Relaxed structures from a DFT study of these cases:
- W (Im-3m)
- pseudomorphic W on Al(110)

They can include metastable forms and reference structures, such as a clean host or a free molecule. Learned potentials proposed many of the starting structures, and made any amorphous part.

Whole layers (Al11W, net moment 0.8 μB), relaxed in r2SCAN+rVV10 with the first 3 atoms held:
12
Lattice="2.821 0 0 0 3.9895 0 0 0 36.1" pbc="T T F"
Al 0 0 2
Al 1.411 1.995 3.411
Al 0 0 4.821
Al 1.411 1.995 6.209
Al 0 0 7.632
Al 1.411 1.995 9.06
Al 0 0 10.475
Al 1.411 1.995 11.869
Al 0 0 13.276
Al 1.411 1.995 14.691
Al 0 0 16.206
W 1.411 1.995 17.253

Whole layers (Al11W), relaxed in PBEsol with the first 3 atoms held:
12
Lattice="2.8386 0 0 0 4.0143 0 0 0 36.3245" pbc="T T F"
Al 0 0 2.012
Al 1.419 2.007 3.432
Al 0 0 4.851
Al 1.419 2.007 6.249
Al 0 0 7.678
Al 1.419 2.007 9.119
Al 0 0 10.537
Al 1.419 2.007 11.938
Al 0 0 13.352
Al 1.419 2.007 14.769
Al 0 0 16.307
W 1.419 2.007 17.317

Whole layers (Al11W), relaxed in rev-vdW-DF2 with the first 3 atoms held:
12
Lattice="2.8594 0 0 0 4.0438 0 0 0 36.5913" pbc="T T F"
Al 0 0 2.027
Al 1.43 2.022 3.457
Al 0 0 4.887
Al 1.43 2.022 6.29
Al 0 0 7.728
Al 1.43 2.022 9.18
Al 0 0 10.606
Al 1.43 2.022 12.011
Al 0 0 13.433
Al 1.43 2.022 14.851
Al 0 0 16.419
W 1.43 2.022 17.407

Whole layers (Al11W), relaxed in RPBE with the first 3 atoms held:
12
Lattice="2.8748 0 0 0 4.0656 0 0 0 36.7888" pbc="T T F"
Al 0 0 2.038
Al 1.437 2.033 3.476
Al 0 0 4.913
Al 1.437 2.033 6.326
Al 0 0 7.772
Al 1.437 2.033 9.23
Al 0 0 10.665
Al 1.437 2.033 12.081
Al 0 0 13.512
Al 1.437 2.033 14.943
Al 0 0 16.502
W 1.437 2.033 17.519

Whole layers (Al11W2, net moment 0.6 μB), relaxed in r2SCAN+rVV10 with the first 3 atoms held:
13
Lattice="2.821 0 0 0 3.9895 0 0 0 36.1" pbc="T T F"
Al 0 0 2
Al 1.411 1.995 3.411
Al 0 0 4.821
Al 1.41 1.996 6.224
Al 0.003 0.002 7.651
Al 1.418 1.997 9.072
Al 0.019 0.003 10.484
Al 1.436 1.999 11.893
Al 0.044 0.005 13.321
Al 1.449 2.001 14.722
Al 0.096 0.007 16.147
W 1.505 2.002 17.5
W 0.589 0.007 18.806

Whole layers (Al11W2), relaxed in PBEsol with the first 3 atoms held:
13
Lattice="2.8386 0 0 0 4.0143 0 0 0 36.3245" pbc="T T F"
Al 0 0 2.012
Al 1.419 2.007 3.432
Al 0 0 4.851
Al 1.424 2.007 6.26
Al 0.014 0 7.69
Al 1.444 2.007 9.117
Al 0.043 0 10.532
Al 1.475 2.007 11.945
Al 0.083 0 13.379
Al 1.501 2.007 14.784
Al 0.139 0 16.209
W 1.561 2.007 17.551
W 0.636 0 18.827

Whole layers (Al11W2), relaxed in rev-vdW-DF2 with the first 3 atoms held:
13
Lattice="2.8594 0 0 0 4.0438 0 0 0 36.5913" pbc="T T F"
Al 0 0 2.027
Al 1.43 2.022 3.457
Al 0 0 4.887
Al 1.435 2.022 6.302
Al 0.015 0 7.741
Al 1.456 2.022 9.177
Al 0.048 0 10.602
Al 1.49 2.022 12.022
Al 0.092 0 13.465
Al 1.52 2.022 14.873
Al 0.155 0 16.306
W 1.58 2.022 17.65
W 0.664 4.043 18.934

Whole layers (Al11W2, net moment 0.2 μB), relaxed in RPBE with the first 3 atoms held:
13
Lattice="2.8748 0 0 0 4.0656 0 0 0 36.7888" pbc="T T F"
Al 0 0 2.038
Al 1.437 2.033 3.476
Al 0 0 4.913
Al 1.436 2.034 6.339
Al 0.003 0.001 7.787
Al 1.447 2.035 9.233
Al 0.026 0.003 10.665
Al 1.474 2.036 12.097
Al 0.062 0.004 13.549
Al 1.499 2.037 14.97
Al 0.121 0.005 16.414
W 1.55 2.038 17.777
W 0.621 0.005 19.07

Whole layers (Al11W2, net moment 0.9 μB), relaxed in r2SCAN+rVV10 with the first 3 atoms held:
13
Lattice="2.821 0 0 0 3.9895 0 0 0 36.1" pbc="T T F"
Al 0 0 2
Al 1.411 1.995 3.411
Al 0 0 4.821
Al 1.411 1.995 6.219
Al 0 0 7.645
Al 1.411 1.995 9.065
Al 0 0 10.477
Al 1.411 1.995 11.885
Al 0 0 13.306
Al 1.411 1.995 14.717
Al 0 0 16.112
W 1.411 1.995 17.484
W 0 0 18.786

Whole layers (Al11W2), relaxed in r2SCAN+rVV10 with the first 3 atoms held:
13
Lattice="2.821 0 0 0 3.9895 0 0 0 36.1" pbc="T T F"
Al 0 0 2
Al 1.411 1.995 3.411
Al 0 0 4.821
Al 1.411 1.995 6.219
Al 0 0 7.649
Al 1.411 1.995 9.072
Al 0 0 10.488
Al 1.411 1.995 11.884
Al 0 0 13.324
Al 1.411 1.995 14.705
Al 0 0 16.285
W 1.411 1.995 17.407
W 1.411 0 18.925

Whole layers (Al11W2, net moment 1.1 μB), relaxed in r2SCAN+rVV10 with the first 3 atoms held:
13
Lattice="2.821 0 0 0 3.9895 0 0 0 36.1" pbc="T T F"
Al 0 0 2
Al 1.411 1.995 3.411
Al 0 0 4.821
Al 1.411 1.995 6.224
Al 0 0 7.646
Al 1.411 1.995 9.074
Al 0 0 10.476
Al 1.411 1.995 11.922
Al 0 0 13.287
Al 1.411 1.995 14.866
Al 0 0 15.976
W 0 1.995 17.541
W 1.411 0 18.735

Whole layers (Al11W2), relaxed in r2SCAN+rVV10 with the first 3 atoms held:
13
Lattice="2.821 0 0 0 3.9895 0 0 0 36.1" pbc="T T F"
Al 0 0 2
Al 1.411 1.995 3.411
Al 0 0 4.821
Al 1.411 1.995 6.226
Al 0 0 7.652
Al 1.411 1.995 9.08
Al 0 0 10.48
Al 1.411 1.995 11.933
Al 0 0 13.289
Al 1.411 1.995 14.873
Al 0 0 15.981
W 0 1.995 17.491
W 0 0 18.965

Whole layers (Al11W3), relaxed in PBEsol with the first 3 atoms held:
14
Lattice="2.8386 0 0 0 4.0143 0 0 0 36.3245" pbc="T T F"
Al 0 0 2.012
Al 1.419 2.007 3.432
Al 0 0 4.851
Al 1.422 2.007 6.26
Al 0.008 0 7.69
Al 1.433 2.007 9.121
Al 0.021 0 10.54
Al 1.452 2.007 11.955
Al 0.036 0 13.381
Al 1.461 2.007 14.795
Al 2.811 0 16.229
W 1.432 2.007 17.556
W 0.373 0 18.933
W 2.153 2.007 20.071

Whole layers (Al11W3), relaxed in rev-vdW-DF2 with the first 3 atoms held:
14
Lattice="2.8594 0 0 0 4.0438 0 0 0 36.5913" pbc="T T F"
Al 0 0 2.027
Al 1.43 2.022 3.457
Al 0 0 4.887
Al 1.426 2.022 6.304
Al 2.856 0 7.743
Al 1.428 2.022 9.184
Al 0.001 0 10.612
Al 1.44 2.022 12.036
Al 0.009 0 13.471
Al 1.448 2.022 14.889
Al 2.795 0 16.331
W 1.408 2.022 17.66
W 0.341 0 19.043
W 2.139 2.022 20.184

Whole layers (Al11W3), relaxed in RPBE with the first 3 atoms held:
14
Lattice="2.8748 0 0 0 4.0656 0 0 0 36.7888" pbc="T T F"
Al 0 0 2.038
Al 1.437 2.033 3.476
Al 0 0 4.913
Al 1.436 2.033 6.339
Al 0.001 0 7.787
Al 1.44 2.033 9.237
Al 0.007 0 10.673
Al 1.453 2.033 12.105
Al 0.015 0 13.549
Al 1.459 2.033 14.979
Al 2.821 0 16.432
W 1.421 2.033 17.781
W 0.344 0 19.175
W 2.144 2.032 20.329

Whole layers (Al11W3), relaxed in r2SCAN+rVV10 with the first 3 atoms held:
14
Lattice="2.821 0 0 0 3.9895 0 0 0 36.1" pbc="T T F"
Al 0 0 2
Al 1.411 1.995 3.411
Al 0 0 4.821
Al 1.411 1.994 6.224
Al 0 3.988 7.652
Al 1.411 1.993 9.081
Al 0 3.987 10.494
Al 1.411 1.992 11.907
Al 0 3.986 13.322
Al 1.411 1.991 14.745
Al 0 3.985 16.191
W 1.411 1.99 17.511
W 0 3.985 18.964
W 1.41 1.989 20.048

Whole layers (Al11W3), relaxed in r2SCAN+rVV10 with the first 3 atoms held:
14
Lattice="2.821 0 0 0 3.9895 0 0 0 36.1" pbc="T T F"
Al 0 0 2
Al 1.411 1.995 3.411
Al 0 0 4.821
Al 1.411 1.994 6.222
Al 0 3.989 7.646
Al 1.411 1.993 9.068
Al 0 3.987 10.479
Al 1.411 1.992 11.895
Al 0 3.986 13.305
Al 1.411 1.991 14.747
Al 0 3.985 16.108
W 1.411 1.99 17.535
W 0 3.985 18.806
W 0 1.99 20.242

Whole layers (Al11W3), relaxed in r2SCAN+rVV10 with the first 3 atoms held:
14
Lattice="2.821 0 0 0 3.9895 0 0 0 36.1" pbc="T T F"
Al 0 0 2
Al 1.411 1.995 3.411
Al 0 0 4.821
Al 1.411 1.994 6.22
Al 0 3.987 7.649
Al 1.411 1.991 9.079
Al 0 3.985 10.497
Al 1.411 1.989 11.9
Al 0 3.983 13.323
Al 1.411 1.987 14.725
Al 0 3.981 16.275
W 1.411 1.985 17.422
W 1.411 3.98 19.08
W 0 1.985 20.069

Whole layers (Al11W3), relaxed in r2SCAN+rVV10 with the first 3 atoms held:
14
Lattice="2.821 0 0 0 3.9895 0 0 0 36.1" pbc="T T F"
Al 0 0 2
Al 1.411 1.995 3.411
Al 0 0 4.821
Al 1.411 1.996 6.215
Al 0 0.002 7.64
Al 1.411 1.998 9.065
Al 0 0.005 10.481
Al 1.411 2 11.876
Al 0 0.007 13.311
Al 1.411 2.003 14.69
Al 0 0.009 16.236
W 1.411 2.004 17.423
W 1.411 0.01 19.006
W 1.411 2.004 20.46

Whole layers (Al11W3), relaxed in r2SCAN+rVV10 with the first 3 atoms held:
14
Lattice="2.821 0 0 0 3.9895 0 0 0 36.1" pbc="T T F"
Al 0 0 2
Al 1.411 1.995 3.411
Al 0 0 4.821
Al 1.411 1.995 6.231
Al 0 0 7.656
Al 1.411 1.994 9.088
Al 0 0 10.491
Al 1.411 1.994 11.952
Al 0 3.989 13.309
Al 1.411 1.994 14.915
Al 0 3.989 16.008
W 0 1.994 17.623
W 1.411 3.989 18.896
W 0 1.994 20.108

Whole layers (Al11W3), relaxed in r2SCAN+rVV10 with the first 3 atoms held:
14
Lattice="2.821 0 0 0 3.9895 0 0 0 36.1" pbc="T T F"
Al 0 0 2
Al 1.411 1.995 3.411
Al 0 0 4.821
Al 1.411 1.995 6.228
Al 0 0 7.648
Al 1.411 1.995 9.076
Al 0 0.001 10.471
Al 1.411 1.996 11.933
Al 0 0.001 13.278
Al 1.411 1.996 14.901
Al 0 0.002 15.965
W 0 1.997 17.552
W 1.411 0.002 18.662
W 1.411 1.997 20.138

Whole layers (Al11W3), relaxed in r2SCAN+rVV10 with the first 3 atoms held:
14
Lattice="2.821 0 0 0 3.9895 0 0 0 36.1" pbc="T T F"
Al 0 0 2
Al 1.411 1.995 3.411
Al 0 0 4.821
Al 1.411 1.995 6.226
Al 0 0 7.648
Al 1.411 1.995 9.078
Al 0 0 10.475
Al 1.411 1.995 11.93
Al 0 0 13.27
Al 1.411 1.995 14.886
Al 0 0 15.96
W 0 1.995 17.474
W 0 0 19.069
W 1.411 1.995 20.07

Whole layers (Al11W3), relaxed in r2SCAN+rVV10 with the first 3 atoms held:
14
Lattice="2.821 0 0 0 3.9895 0 0 0 36.1" pbc="T T F"
Al 0 0 2
Al 1.411 1.995 3.411
Al 0 0 4.821
Al 1.411 1.995 6.226
Al 0 0 7.647
Al 1.411 1.995 9.076
Al 0 0 10.471
Al 1.411 1.995 11.928
Al 0 0 13.275
Al 1.411 1.995 14.878
Al 0 0 15.954
W 0 1.995 17.519
W 0 0 19.055
W 0 1.995 20.537

Whole layers (Al11W3), relaxed in r2SCAN+rVV10 with the first 3 atoms held:
14
Lattice="2.821 0 0 0 3.9895 0 0 0 36.1" pbc="T T F"
Al 0 0 2
Al 1.411 1.995 3.411
Al 0 0 4.821
Al 1.408 1.995 6.219
Al 2.819 0 7.645
Al 1.409 1.994 9.069
Al 2.82 3.989 10.485
Al 1.414 1.994 11.891
Al 0.002 3.989 13.312
Al 1.412 1.994 14.722
Al 2.767 0 16.148
W 1.399 1.995 17.482
W 0.351 0 18.879
W 2.134 1.995 20.057

Whole layers (Al11W), relaxed in r2SCAN+rVV10 with the first 3 atoms held:
12
Lattice="2.821 0 0 0 3.9895 0 0 0 36.1" pbc="T T F"
Al 0 0 2
Al 1.411 1.995 3.411
Al 0 0 4.821
Al 1.411 1.995 6.206
Al 0 0 7.619
Al 1.411 1.995 9.039
Al 0 0 10.437
Al 1.411 1.995 11.845
Al 0 0 13.24
Al 1.411 1.995 14.623
W 0 0 15.945
Al 1.411 1.995 17.19

Whole layers (Al11W), relaxed in PBEsol with the first 3 atoms held:
12
Lattice="2.8386 0 0 0 4.0143 0 0 0 36.3245" pbc="T T F"
Al 0 0 2.012
Al 1.419 2.007 3.432
Al 0 0 4.851
Al 1.419 2.007 6.241
Al 0 0 7.657
Al 1.419 2.007 9.079
Al 0 0 10.482
Al 1.419 2.007 11.889
Al 0 0 13.286
Al 1.419 2.007 14.672
W 0 0 15.983
Al 1.419 2.007 17.225

Whole layers (Al11W), relaxed in rev-vdW-DF2 with the first 3 atoms held:
12
Lattice="2.8594 0 0 0 4.0438 0 0 0 36.5913" pbc="T T F"
Al 0 0 2.027
Al 1.43 2.022 3.457
Al 0 0 4.887
Al 1.43 2.022 6.281
Al 0 0 7.705
Al 1.43 2.022 9.137
Al 0 0 10.546
Al 1.43 2.022 11.96
Al 0 0 13.354
Al 1.43 2.022 14.748
W 0 0 16.057
Al 1.43 2.022 17.314

Whole layers (Al11W), relaxed in RPBE with the first 3 atoms held:
12
Lattice="2.8748 0 0 0 4.0656 0 0 0 36.7888" pbc="T T F"
Al 0 0 2.038
Al 1.437 2.033 3.476
Al 0 0 4.913
Al 1.437 2.033 6.318
Al 0 0 7.751
Al 1.437 2.033 9.191
Al 0 0 10.611
Al 1.437 2.033 12.034
Al 0 0 13.443
Al 1.437 2.033 14.845
W 0 0 16.174
Al 1.437 2.033 17.43
